Relaxed crystal structures

Y2NiF8 (C2/m), relaxed in r2SCAN+U:
{"group": "C2/m", "cell": {"a": 9.44, "b": 7.047, "c": 4.543, "beta": 108.94}, "sites": [["Y", "4i", 0.3243, 0, 0.6191], ["Ni", "2a", 0, 0, 0], ["F", "4i", 0.1324, 0, 0.7564], ["F", "4i", 0.4197, 0, 0.2001], ["F", "8j", 0.1463, 0.1923, 0.2643]]}

NiFe2F8 (C2), relaxed in r2SCAN+U:
{"group": "C2", "cell": {"a": 7.777, "b": 7.663, "c": 10.397, "beta": 100.91}, "sites": [["Fe", "4c", 0.2515, 0, 0.0062], ["Fe", "4c", 0.8413, 0.0003, 0.3717], ["Ni", "4c", 0.3445, 0.0001, 0.3799], ["F", "2a", 0, 0.0224, 0], ["F", "2a", 0, 0.4779, 0], ["F", "4c", 0.2736, 0.2501, 0.0027], ["F", "4c", 0.2976, -0.0034, 0.1902], ["F", "4c", 0.7973, 0.0034, 0.1875], ["F", "4c", 0.3419, 0.2556, 0.3787], ["F", "4c", 0.3468, 0.7447, 0.3827], ["F", "4c", 0.0985, -0.0021, 0.4175], ["F", "4c", 0.6083, 0.0023, 0.4157]]}

NiCo2F8 (P1), relaxed in r2SCAN+U:
{"group": "P1", "cell": {"a": 5.422, "b": 5.43, "c": 10.218, "alpha": 81.92, "beta": 81.84, "gamma": 88.31}, "sites": [["Ni", "1a", 0, 0, 0], ["Ni", "1a", 0.3126, 0.3117, 0.7589], ["Co", "1a", 0.404, 0.4032, 0.3823], ["Co", "1a", 0.4984, 0.4958, 0.0027], ["Co", "1a", 0.8162, 0.8125, 0.7572], ["Co", "1a", 0.905, 0.9047, 0.3769], ["F", "1a", 0.0398, 0.5578, 0.7754], ["F", "1a", 0.0657, 0.0396, 0.7925], ["F", "1a", 0.1503, 0.1718, 0.3765], ["F", "1a", 0.1646, 0.6772, 0.3625], ["F", "1a", 0.2487, 0.7259, 0.0073], ["F", "1a", 0.2722, 0.2472, 0.9662], ["F", "1a", 0.3442, 0.3847, 0.5672], ["F", "1a", 0.4697, 0.4279, 0.1921], ["F", "1a", 0.5429, 0.5664, 0.7946], ["F", "1a", 0.5859, 0.0632, 0.7532], ["F", "1a", 0.6449, 0.1297, 0.3993], ["F", "1a", 0.6618, 0.6372, 0.3805], ["F", "1a", 0.7453, 0.7681, 0.9653], ["F", "1a", 0.7526, 0.273, 0.9845], ["F", "1a", 0.8827, 0.8382, 0.57], ["F", "1a", 0.9276, 0.9718, 0.1895]]}

Cu2NiF8 (C2), relaxed in r2SCAN+U:
{"group": "C2", "cell": {"a": 7.625, "b": 7.401, "c": 9.985, "beta": 101.46}, "sites": [["Cu", "4c", 0.2497, 0, -0.0006], ["Cu", "4c", 0.8419, 0.004, 0.3779], ["Ni", "4c", 0.3436, 0.0032, 0.3748], ["F", "2a", 0, 0.0285, 0], ["F", "2a", 0, 0.4731, 0], ["F", "4c", 0.2861, 0.2498, 0.035], ["F", "4c", 0.2935, -0.0438, 0.1842], ["F", "4c", 0.7964, 0.043, 0.1908], ["F", "4c", 0.3128, 0.2576, 0.3543], ["F", "4c", 0.3661, 0.7499, 0.4016], ["F", "4c", 0.0988, -0.0219, 0.4152], ["F", "4c", 0.6067, 0.028, 0.4127]]}

Cu2NiF8 (P2/c), relaxed in r2SCAN+U:
{"group": "P2/n", "cell": {"a": 9.258, "b": 4.896, "c": 10.44, "beta": 93.58}, "sites": [["Ni", "4g", 0.9249, 0.2502, 0.0389], ["Cu", "4g", 0.564, 0.7576, 0.2159], ["Cu", "4g", 0.1819, 0.2559, 0.4039], ["F", "2f", 0.75, 0.6, 0.25], ["F", "2e", 0.75, 0.6107, 0.75], ["F", "4g", 0.6245, 0.0691, 0.3067], ["F", "4g", 0.5033, 0.5959, 0.3758], ["F", "4g", 0.3722, 0.0876, 0.4397], ["F", "4g", 0.2465, 0.568, 0.4918], ["F", "4g", 0.1228, 0.1085, 0.5587], ["F", "4g", 0.996, 0.5675, 0.6336], ["F", "4g", 0.8833, 0.0684, 0.6818]]}

Cu2NiF8 (Pbcn), relaxed in r2SCAN+U:
{"group": "Pbcn", "cell": {"a": 4.445, "b": 21.7, "c": 4.852}, "sites": [["Ni", "4c", 0, 0.0388, 0.25], ["Cu", "4c", 0, 0.403, 0.25], ["Cu", "4c", 0, 0.7798, 0.25], ["F", "8d", 0.2465, 0.0324, 0.593], ["F", "8d", 0.2672, 0.0951, 0.0689], ["F", "8d", 0.2456, 0.1576, 0.5983], ["F", "8d", 0.2492, 0.2219, 0.0698]]}

Cu2NiF8 (P21), relaxed in r2SCAN+U:
{"group": "P2_1", "cell": {"a": 9.559, "b": 4.762, "c": 5.297, "beta": 95.42}, "sites": [["Cu", "2a", -0.0006, 0, 0.75], ["Ni", "2a", 0.6361, 0.5071, 0.1173], ["Cu", "2a", 0.3657, 0.4936, 0.3811], ["F", "2a", 0.9489, 0.8108, 0.0416], ["F", "2a", 0.0517, 0.1915, 0.4611], ["F", "2a", 0.82, 0.3545, 0.1927], ["F", "2a", 0.1879, 0.6468, 0.3093], ["F", "2a", 0.6806, 0.839, 0.3207], ["F", "2a", 0.3157, 0.1779, 0.1919], ["F", "2a", 0.5581, 0.327, 0.4255], ["F", "2a", 0.4353, 0.6644, 0.0853]]}
